Relaxed structures: I41/amd MoB(001) on Pnma Sr3GeO(010)

5 cells of MoB(001) on 1 of Sr3GeO(010), with [120] along [100]; the film is strained by +2.3% and +2.2% in the plane and −1.4% along its normal. The learned potential PET-MAD placed the film on the substrate, for up to three pairs of terminations. DFT then relaxed up to 6 Å on each side of the interface, with the rest of the substrate held and the rest of the film rigid, and the same atoms of each slab alone.

The interface (30 B, 10 Ge, 30 Mo, 10 O and 30 Sr atoms), relaxed in r2SCAN+rVV10:
110
Lattice="7.1166 0 0 0 7.1282 0 0 0 51.2" pbc="T T F"
O 3.639 3.915 6.655
Sr 5.51 5 6.854
Sr 2.041 5.384 6.896
Sr 3.467 2.792 8.683
Sr 7.018 0.613 8.959
Ge 0.242 3.669 9.009
Ge 3.856 6.902 8.969
Sr 5.536 5.107 11.105
Sr 2.006 5.509 11.091
O 0.027 0.052 11.427
O 3.579 3.509 11.499
Sr 5.129 1.579 11.784
Sr 1.606 1.997 11.789
Ge 3.441 0.027 13.983
Ge 6.999 3.537 13.983
Sr 3.603 3.969 13.983
Sr 0.045 6.723 13.983
Sr 5.167 1.61 16.205
Sr 1.608 1.954 16.205
O 0 0 16.5
O 3.558 3.564 16.5
Sr 5.508 5.174 16.795
Sr 1.95 5.518 16.795
Sr 7.072 0.405 19.017
Sr 3.513 3.159 19.017
Ge 0.117 3.591 19.017
Ge 3.675 7.101 19.017
Sr 5.508 5.174 21.24
Sr 1.95 5.518 21.24
O 0 0 21.534
O 3.558 3.564 21.534
Sr 5.167 1.61 21.829
Sr 1.608 1.954 21.829
Ge 3.441 0.027 24.051
Ge 6.999 3.537 24.051
Sr 3.603 3.969 24.051
Sr 0.045 6.723 24.051
Sr 5.194 1.657 26.306
O 3.576 3.552 26.354
Sr 1.794 1.837 26.514
O 7.086 7.1 26.649
Sr 5.43 5.078 26.926
Sr 1.907 5.344 26.896
Ge 3.703 6.989 28.872
Ge 0.309 3.498 28.951
Sr 6.767 0.47 29.102
Sr 2.611 1.835 30.967
Sr 1.953 5.324 31.017
Sr 5.47 4.61 31.059
O 3.48 3.793 31.699
B 7.072 0.256 33.458
B 4.191 6.012 33.584
B 2.786 1.673 33.714
B 5.646 3.12 33.665
B 1.317 4.53 33.666
Mo 3.472 3.809 33.776
Mo 4.94 0.963 33.99
Mo 0.617 2.407 33.993
Mo 6.346 5.277 34.047
Mo 2.073 6.703 34.034
Mo 7.044 0.296 35.812
Mo 4.2 5.938 35.841
Mo 2.787 1.741 35.872
Mo 5.607 3.132 35.863
Mo 1.39 4.519 35.86
B 4.905 0.974 36.461
B 0.637 2.419 36.472
B 3.497 3.835 36.499
B 6.354 5.258 36.462
B 2.075 6.696 36.456
B 1.354 0.981 37.529
B 7.051 3.836 37.54
B 2.786 5.261 37.548
B 5.629 6.689 37.513
B 4.208 2.416 37.563
Mo 3.497 0.263 38.218
Mo 6.34 1.681 38.224
Mo 2.064 3.118 38.244
Mo 4.923 4.566 38.236
Mo 0.648 5.986 38.212
Mo 1.359 0.985 39.982
Mo 4.206 2.411 39.982
Mo 7.052 3.836 39.982
Mo 2.782 5.262 39.982
Mo 5.629 6.688 39.982
B 3.494 0.271 40.66
B 6.34 1.696 40.66
B 2.07 3.122 40.66
B 4.917 4.548 40.66
B 0.647 5.973 40.66
B 4.918 0.983 41.745
B 0.648 2.409 41.745
B 3.494 3.835 41.745
B 6.341 5.26 41.745
B 2.071 6.686 41.745
Mo 7.054 0.271 42.346
Mo 2.784 1.696 42.346
Mo 5.63 3.122 42.346
Mo 1.36 4.548 42.346
Mo 4.207 5.973 42.346
Mo 4.92 0.987 44.226
Mo 0.65 2.412 44.226
Mo 3.497 3.838 44.226
Mo 6.344 5.263 44.226
Mo 2.074 6.689 44.226
B 7.055 0.275 44.551
B 2.785 1.701 44.551
B 5.632 3.126 44.551
B 1.362 4.552 44.551
B 4.209 5.978 44.551

The slab of Pnma Sr3GeO(010) alone (10 Ge, 10 O and 30 Sr atoms), relaxed in r2SCAN+rVV10:
50
Lattice="7.1166 0 0 0 7.1282 0 0 0 38.4" pbc="T T F"
O 3.639 3.915 6.832
Sr 5.51 5 7.03
Sr 2.041 5.384 7.073
Sr 3.467 2.792 8.86
Sr 7.018 0.613 9.135
Ge 3.856 6.902 9.146
Ge 0.242 3.669 9.186
Sr 5.536 5.107 11.282
Sr 2.006 5.509 11.268
O 0.027 0.052 11.604
O 3.579 3.509 11.676
Sr 5.129 1.579 11.961
Sr 1.606 1.997 11.966
Ge 3.441 0.027 14.16
Ge 6.999 3.537 14.16
Sr 3.603 3.969 14.16
Sr 0.045 6.723 14.16
Sr 5.167 1.61 16.382
Sr 1.608 1.954 16.382
O 0 0 16.677
O 3.558 3.564 16.677
Sr 5.508 5.174 16.971
Sr 1.95 5.518 16.971
Sr 7.072 0.405 19.194
Sr 3.513 3.159 19.194
Ge 0.117 3.591 19.194
Ge 3.675 7.101 19.194
Sr 5.508 5.174 21.416
Sr 1.95 5.518 21.416
O 0 0 21.711
O 3.558 3.564 21.711
Sr 5.167 1.61 22.006
Sr 1.608 1.954 22.006
Ge 3.441 0.027 24.228
Ge 6.999 3.537 24.228
Sr 3.603 3.969 24.228
Sr 0.045 6.723 24.228
Sr 5.132 1.587 26.404
Sr 1.613 1.987 26.402
O 3.569 3.514 26.702
O 0.014 0.052 26.782
Sr 5.512 5.113 27.075
Sr 1.989 5.494 27.092
Sr 7.027 0.604 29.204
Ge 0.228 3.697 29.192
Ge 3.839 6.89 29.214
Sr 3.468 2.814 29.511
Sr 2.058 5.41 31.296
Sr 5.51 4.974 31.354
O 3.626 3.908 31.571

The strained slab of I41/amd MoB(001) alone (30 B and 30 Mo atoms), relaxed in r2SCAN+rVV10:
60
Lattice="7.1166 0 0 0 7.1282 0 0 0 24" pbc="T T F"
B 7.057 0.264 6.51
B 2.787 1.69 6.51
B 5.633 3.115 6.51
B 1.363 4.541 6.51
B 4.21 5.967 6.51
Mo 4.922 0.977 6.906
Mo 0.652 2.403 6.906
Mo 3.498 3.828 6.906
Mo 6.345 5.254 6.906
Mo 2.075 6.68 6.906
Mo 7.056 0.264 8.746
Mo 2.786 1.69 8.746
Mo 5.633 3.115 8.746
Mo 1.363 4.541 8.746
Mo 4.21 5.967 8.746
B 4.921 0.977 9.376
B 0.651 2.403 9.376
B 3.498 3.828 9.375
B 6.345 5.254 9.375
B 2.075 6.68 9.375
B 1.363 0.977 10.44
B 4.21 2.403 10.44
B 7.056 3.828 10.44
B 2.787 5.254 10.44
B 5.633 6.68 10.44
Mo 3.498 0.264 11.119
Mo 6.345 1.69 11.119
Mo 2.075 3.115 11.119
Mo 4.921 4.541 11.119
Mo 0.651 5.967 11.119
Mo 1.363 0.977 12.878
Mo 4.21 2.403 12.878
Mo 7.056 3.829 12.878
Mo 2.787 5.254 12.878
Mo 5.633 6.68 12.878
B 3.498 0.263 13.556
B 6.344 1.688 13.556
B 2.074 3.114 13.556
B 4.921 4.54 13.556
B 0.651 5.965 13.556
B 4.922 0.975 14.64
B 0.652 2.401 14.64
B 3.498 3.827 14.64
B 6.345 5.252 14.64
B 2.075 6.678 14.64
Mo 7.058 0.263 15.241
Mo 2.788 1.688 15.241
Mo 5.635 3.114 15.241
Mo 1.365 4.54 15.241
Mo 4.211 5.965 15.241
Mo 4.925 0.979 17.122
Mo 0.655 2.404 17.122
Mo 3.501 3.83 17.122
Mo 6.348 5.255 17.122
Mo 2.078 6.681 17.122
B 7.059 0.267 17.447
B 2.79 1.693 17.447
B 5.636 3.118 17.447
B 1.366 4.544 17.447
B 4.213 5.97 17.447
